Relaxed structures from a DFT study of N on Si's site at the extrinsic stacking fault on (111) in SiC (F-43m)

They can include metastable forms and reference structures, such as a clean host or a free molecule. Learned potentials proposed many of the starting structures, and made any amorphous part.

A guest at one site (C120NSi119, charge +1), relaxed in r2SCAN:
240
Lattice="9.2414 -5.3355 0 0 10.671 0 0 0 25.1666" pbc="T T T"
Si 3.081 0.048 0.004
Si 1.582 2.644 0.004
Si 4.58 2.644 0.004
C 7.737 -2.678 1.884
C 4.612 -2.632 1.884
C 6.174 -0.007 1.883
C 3.081 0.187 1.948
C 1.702 2.575 1.948
C 4.459 2.574 1.948
C 7.666 2.657 1.884
C 0.027 5.31 1.884
C 6.135 5.31 1.884
C 9.229 5.328 1.883
C 3.081 5.351 1.883
C 1.549 8.039 1.884
Si 6.161 -3.557 2.516
Si 7.717 -0.898 2.514
Si 1.531 -0.845 2.528
Si 4.631 -0.845 2.528
Si 0.033 1.748 2.528
Si 6.128 1.748 2.528
N 3.081 1.779 2.512
Si 1.583 4.433 2.528
Si 4.578 4.433 2.528
Si 7.686 4.437 2.514
Si 0 7.114 2.516
Si 3.081 7.132 2.514
C 3.081 1.779 4.192
C 6.161 -3.557 4.394
C 9.237 -3.558 4.396
C 4.624 -0.892 4.396
C 7.704 -0.891 4.395
C 6.166 1.777 4.396
C 7.699 4.445 4.395
C 1.54 4.451 4.396
C 4.622 4.451 4.396
C 0 7.114 4.394
C 3.081 7.118 4.395
C 1.537 9.779 4.396
Si 3.081 -1.779 5.027
Si 6.166 -1.781 5.027
Si 1.536 0.886 4.975
Si 4.626 0.886 4.975
Si 7.706 0.886 5.027
Si 0 3.558 5.027
Si 3.081 3.563 4.975
Si 6.162 3.558 5.027
Si 9.237 3.554 5.027
Si 1.541 6.23 5.027
Si 4.621 6.23 5.027
Si 7.697 6.222 5.027
C 7.702 -4.445 6.905
C 3.081 -1.779 6.905
C 6.16 -1.779 6.905
C 1.559 0.9 6.868
C 4.603 0.9 6.868
C 7.701 0.891 6.905
C 3.081 3.536 6.868
C 0 3.557 6.905
C 6.162 3.557 6.905
C 1.54 6.223 6.905
C 4.622 6.223 6.905
C 0.002 8.893 6.905
Si 7.701 -2.667 7.539
Si 0.006 0.004 7.522
Si 3.081 0.001 7.525
Si 6.155 0.004 7.522
Si 9.24 0 7.539
Si 1.542 2.667 7.525
Si 4.62 2.667 7.525
Si 7.702 2.669 7.539
Si 3.081 5.329 7.522
Si 6.163 5.336 7.539
Si 1.541 8.002 7.539
Si 4.62 8.002 7.539
C 7.701 -2.667 9.419
C 0.007 0.004 9.408
C 3.081 0.002 9.409
C 6.154 0.004 9.408
C 1.542 2.667 9.409
C 4.619 2.667 9.409
C 7.702 2.669 9.419
C -0.001 5.336 9.419
C 3.081 5.328 9.408
C 6.162 5.336 9.419
C 1.541 8.002 9.419
C 4.62 8.002 9.419
Si 6.161 -3.557 10.056
Si 1.543 -0.889 10.051
Si 4.619 -0.889 10.051
Si 7.698 -0.887 10.051
Si 0.002 1.78 10.051
Si 3.081 1.779 10.05
Si 6.16 1.78 10.051
Si 1.54 4.444 10.051
Si 4.622 4.444 10.051
Si 7.705 4.448 10.051
Si 0 7.114 10.056
Si 3.081 7.11 10.051
C 6.161 -3.557 11.945
C 1.541 -0.889 11.942
C 4.62 -0.889 11.942
C 7.699 -0.888 11.942
C 0.001 1.779 11.942
C 3.081 1.779 11.942
C 6.16 1.779 11.942
C 1.54 4.445 11.942
C 4.621 4.445 11.942
C 7.704 4.448 11.942
C 0 7.114 11.945
C 3.081 7.111 11.942
Si 4.62 -2.668 12.572
Si 7.701 -2.667 12.572
Si 0.001 0.001 12.572
Si 3.081 0.001 12.572
Si 6.16 0.001 12.572
Si 1.541 2.668 12.572
Si 4.621 2.668 12.572
Si 7.701 2.668 12.572
Si 0 5.335 12.572
Si 3.081 5.334 12.572
Si 6.162 5.335 12.572
Si 1.541 8.003 12.572
C 4.621 -2.668 14.459
C 7.702 -2.667 14.459
C 0.001 0 14.459
C 3.081 0 14.459
C 6.161 0 14.459
C 1.541 2.668 14.459
C 4.621 2.668 14.459
C 7.701 2.668 14.459
C 0 5.335 14.459
C 3.081 5.335 14.459
C 6.161 5.335 14.459
C 1.541 8.003 14.459
Si 7.701 -4.446 15.092
Si 3.081 -1.778 15.092
Si 6.161 -1.778 15.092
Si 1.54 0.889 15.093
Si 4.621 0.889 15.093
Si 7.701 0.889 15.092
Si 0 3.557 15.092
Si 3.081 3.557 15.093
Si 6.161 3.557 15.092
Si 1.54 6.225 15.092
Si 4.621 6.225 15.092
Si 0 8.893 15.092
C 7.701 -4.446 16.988
C 3.081 -1.778 16.988
C 6.161 -1.778 16.988
C 1.54 0.889 16.989
C 4.621 0.889 16.989
C 7.701 0.889 16.988
C 0 3.557 16.988
C 3.081 3.558 16.989
C 6.161 3.557 16.988
C 1.54 6.225 16.988
C 4.621 6.225 16.988
C 0 8.893 16.988
Si 4.621 -2.668 17.612
Si 7.701 -2.667 17.612
Si -0.001 0 17.614
Si 3.081 0 17.612
Si 6.162 0 17.614
Si 1.54 2.668 17.612
Si 4.621 2.668 17.612
Si 7.701 2.668 17.612
Si 0 5.336 17.612
Si 3.081 5.337 17.614
Si 6.161 5.336 17.612
Si 1.541 8.003 17.612
C 4.621 -2.667 19.504
C 7.702 -2.668 19.504
C 3.081 0 19.505
C 6.163 -0.001 19.508
C 1.54 2.668 19.505
C 4.621 2.668 19.505
C 7.701 2.668 19.504
C 0.001 5.336 19.504
C 3.081 5.338 19.508
C 6.161 5.336 19.504
C 9.239 5.334 19.508
C 1.54 8.004 19.504
Si 6.161 -3.557 20.128
Si 1.54 -0.89 20.129
Si 4.621 -0.89 20.129
Si 7.705 -0.891 20.132
Si -0.001 1.779 20.129
Si 3.081 1.779 20.126
Si 6.162 1.779 20.129
Si 1.54 4.447 20.129
Si 4.621 4.447 20.129
Si 7.698 4.444 20.132
Si 0 7.114 20.128
Si 3.081 7.119 20.132
C 6.161 -3.557 22.021
C 9.24 -3.559 22.024
C 4.623 -0.889 22.024
C 7.71 -0.894 22.032
C 3.081 1.779 22.021
C 6.162 1.777 22.024
C 1.542 4.449 22.024
C 4.62 4.449 22.024
C 7.693 4.442 22.032
C 0 7.114 22.021
C 3.081 7.124 22.032
C 1.538 9.782 22.024
Si 6.165 -1.78 22.646
Si 1.539 0.889 22.638
Si 4.622 0.889 22.638
Si 7.705 0.887 22.646
Si 3.081 3.559 22.638
Si 9.238 3.555 22.646
Si 1.541 6.23 22.646
Si 4.621 6.23 22.646
Si 7.698 6.222 22.646
Si 3.081 -1.765 22.655
Si 0.012 3.551 22.655
Si 6.15 3.551 22.655
C 6.169 -1.78 24.54
C 1.537 0.887 24.532
C 4.625 0.887 24.532
C 7.707 0.883 24.54
C 3.081 3.561 24.532
C 9.233 3.555 24.54
C 1.543 6.233 24.54
C 4.619 6.233 24.54
C 7.695 6.219 24.54
C 3.081 -1.75 24.57
C 0.025 3.543 24.57
C 6.137 3.543 24.57
Si 4.623 -2.656 25.164
Si 7.71 -2.675 25.164
Si 6.168 -0.004 25.158
Si 7.693 2.66 25.164
Si 0.012 5.332 25.164
Si 3.081 5.344 25.158
Si 6.15 5.332 25.164
Si 9.235 5.332 25.158
Si 1.538 8.015 25.164

A guest at one site (C120NSi119, charge +1), relaxed in r2SCAN:
240
Lattice="9.2414 -5.3355 0 0 10.671 0 0 0 25.1666" pbc="T T T"
Si 4.636 -2.677 -0.001
Si 7.744 -2.681 0.013
Si 3.048 -0.03 0.013
Si 6.161 0 0.001
Si 1.498 2.655 0.013
Si 4.605 2.659 -0.001
Si 7.691 2.712 0.013
Si 3.081 5.336 0.001
Si 6.194 5.305 0.013
Si 0 5.354 -0.001
Si 1.55 8.047 0.013
C 0 0 1.676
C 4.624 -2.669 1.879
C 7.7 -2.663 1.88
C 3.085 -0.001 1.88
C 6.161 0 1.879
C 1.541 2.672 1.88
C 4.618 2.666 1.879
C 7.698 2.665 1.88
C 0 5.339 1.879
C 3.081 5.336 1.879
C 6.157 5.334 1.88
C 1.544 8 1.88
Si 6.16 -3.556 2.512
Si 1.545 -0.892 2.46
Si 4.626 -0.892 2.512
Si 7.701 -0.883 2.512
Si 0 1.784 2.46
Si 3.081 1.779 2.512
Si 6.156 1.776 2.512
Si 4.616 4.444 2.512
Si 7.696 4.444 2.46
Si 1.54 4.452 2.512
Si 0 7.113 2.512
Si 3.086 7.112 2.512
C 6.161 -3.557 4.39
C 1.522 -0.878 4.353
C 4.62 -0.888 4.39
C 7.7 -0.89 4.39
C 0 1.757 4.353
C 3.081 1.779 4.39
C 6.163 1.779 4.39
C 1.541 4.445 4.39
C 4.622 4.448 4.39
C 7.72 4.457 4.353
C 0 7.114 4.39
C 3.079 7.114 4.39
Si 7.702 -4.447 5.01
Si 3.075 -1.775 5.007
Si 6.16 -1.778 5.024
Si 1.539 0.889 5.01
Si 4.622 0.891 5.024
Si 7.702 0.888 5.024
Si 0 3.55 5.007
Si 3.082 3.557 5.024
Si 6.167 3.561 5.007
Si 1.54 6.224 5.024
Si 4.62 6.226 5.024
Si 0 8.894 5.01
C 7.703 -4.447 6.895
C 3.074 -1.774 6.893
C 6.16 -1.778 6.905
C 1.539 0.888 6.895
C 4.622 0.89 6.905
C 7.702 0.888 6.905
C 0 3.549 6.893
C 3.082 3.557 6.905
C 6.168 3.561 6.893
C 1.54 6.224 6.905
C 4.62 6.226 6.905
C 0 8.895 6.895
Si 4.617 -2.665 7.532
Si 7.701 -2.67 7.532
Si 0 0 7.531
Si 3.079 0.002 7.532
Si 6.161 0 7.537
Si 1.541 2.666 7.532
Si 4.624 2.67 7.532
Si 7.703 2.668 7.532
Si 0 5.332 7.532
Si 3.081 5.336 7.537
Si 6.163 5.337 7.532
Si 1.538 8.004 7.532
C 4.618 -2.666 9.417
C 7.701 -2.669 9.417
C 0 0 9.416
C 3.08 0.001 9.417
C 6.161 0 9.42
C 1.54 2.667 9.417
C 4.623 2.669 9.417
C 7.702 2.669 9.417
C 0 5.333 9.417
C 3.081 5.336 9.42
C 6.162 5.336 9.417
C 1.54 8.004 9.417
Si 6.16 -3.556 10.052
Si 1.54 -0.889 10.053
Si 4.62 -0.888 10.054
Si 7.701 -0.89 10.054
Si 0 1.778 10.053
Si 3.081 1.779 10.052
Si 6.162 1.779 10.054
Si 1.541 4.445 10.054
Si 4.622 4.447 10.054
Si 7.702 4.447 10.053
Si 0 7.113 10.052
Si 3.08 7.115 10.054
C 6.161 -3.557 11.946
C 1.54 -0.889 11.947
C 4.62 -0.889 11.947
C 7.701 -0.889 11.947
C 0 1.779 11.947
C 3.081 1.779 11.946
C 6.161 1.779 11.947
C 1.54 4.446 11.947
C 4.621 4.447 11.947
C 7.701 4.447 11.947
C 0 7.114 11.946
C 3.08 7.115 11.947
Si 4.62 -2.667 12.573
Si 7.701 -2.668 12.573
Si 0 0 12.573
Si 3.08 0 12.573
Si 6.161 0 12.573
Si 1.54 2.668 12.573
Si 4.621 2.668 12.573
Si 7.701 2.668 12.573
Si 0 5.335 12.573
Si 3.081 5.336 12.573
Si 6.161 5.336 12.573
Si 1.54 8.004 12.573
C 4.621 -2.668 14.463
C 7.702 -2.667 14.463
C 0 0 14.463
C 3.081 0 14.463
C 6.161 0 14.463
C 1.54 2.668 14.463
C 4.621 2.668 14.463
C 7.701 2.668 14.463
C 0 5.336 14.463
C 3.081 5.336 14.463
C 6.161 5.335 14.463
C 1.541 8.004 14.463
Si 7.701 -4.446 15.094
Si 3.081 -1.779 15.095
Si 6.161 -1.778 15.094
Si 1.54 0.89 15.094
Si 4.621 0.89 15.094
Si 7.701 0.89 15.094
Si 0 3.558 15.095
Si 3.081 3.557 15.094
Si 6.16 3.557 15.095
Si 1.54 6.225 15.094
Si 4.621 6.225 15.094
Si 0 8.893 15.094
C 7.701 -4.446 16.992
C 3.083 -1.779 16.995
C 6.161 -1.778 16.992
C 1.541 0.89 16.992
C 4.621 0.889 16.992
C 7.701 0.89 16.992
C 0 3.56 16.995
C 3.08 3.557 16.992
C 6.159 3.556 16.995
C 1.54 6.225 16.992
C 4.621 6.225 16.992
C 0 8.892 16.992
Si 4.624 -2.67 17.617
Si 7.701 -2.667 17.613
Si 0 0 17.611
Si 3.081 0 17.613
Si 6.161 0 17.613
Si 1.541 2.669 17.613
Si 4.617 2.666 17.617
Si 7.701 2.667 17.613
Si 0 5.34 17.617
Si 3.081 5.336 17.613
Si 6.16 5.336 17.613
Si 1.541 8.003 17.613
C 4.629 -2.672 19.516
C 7.702 -2.665 19.509
C 0 0 19.505
C 3.082 -0.002 19.509
C 6.161 0 19.506
C 1.539 2.67 19.509
C 4.613 2.663 19.516
C 7.699 2.668 19.509
C 0 5.345 19.516
C 3.08 5.336 19.506
C 6.16 5.334 19.509
C 1.543 8.004 19.509
Si 6.172 -3.563 20.14
Si 1.542 -0.89 20.122
Si 4.624 -0.891 20.13
Si 7.702 -0.884 20.13
Si 0 1.78 20.122
Si 3.069 1.772 20.14
Si 6.157 1.777 20.13
Si 4.617 4.444 20.13
Si 7.7 4.446 20.122
Si 1.54 4.451 20.13
Si 0 7.128 20.14
Si 3.085 7.112 20.13
C 1.544 -0.891 22.017
C 4.627 -0.895 22.025
C 7.704 -0.881 22.025
C 0 1.783 22.017
C 6.153 1.777 22.025
C 4.615 4.44 22.025
C 7.698 4.444 22.017
C 1.538 4.455 22.025
C 3.089 7.112 22.025
C 6.185 -3.571 22.055
C 3.056 1.765 22.055
C 0 7.142 22.055
Si 3.088 -1.782 22.643
Si 6.172 -1.782 22.648
Si 4.612 0.882 22.648
Si 7.699 0.901 22.648
Si 0 3.566 22.643
Si 3.069 3.553 22.648
Si 6.154 3.553 22.643
Si 1.543 6.237 22.648
Si 4.63 6.217 22.648
Si 7.743 -4.47 22.655
Si 1.499 0.866 22.655
Si 0 8.94 22.655
C 3.093 -1.786 24.534
C 6.188 -1.804 24.536
C 4.586 0.879 24.536
C 7.71 0.925 24.536
C 3.054 3.532 24.536
C 6.148 3.55 24.534
C 0 3.572 24.534
C 4.656 6.215 24.536
C 1.532 6.261 24.536
C 7.863 -4.539 24.599
C 1.379 0.796 24.599
C 0 9.079 24.599
N 0 0 25.163
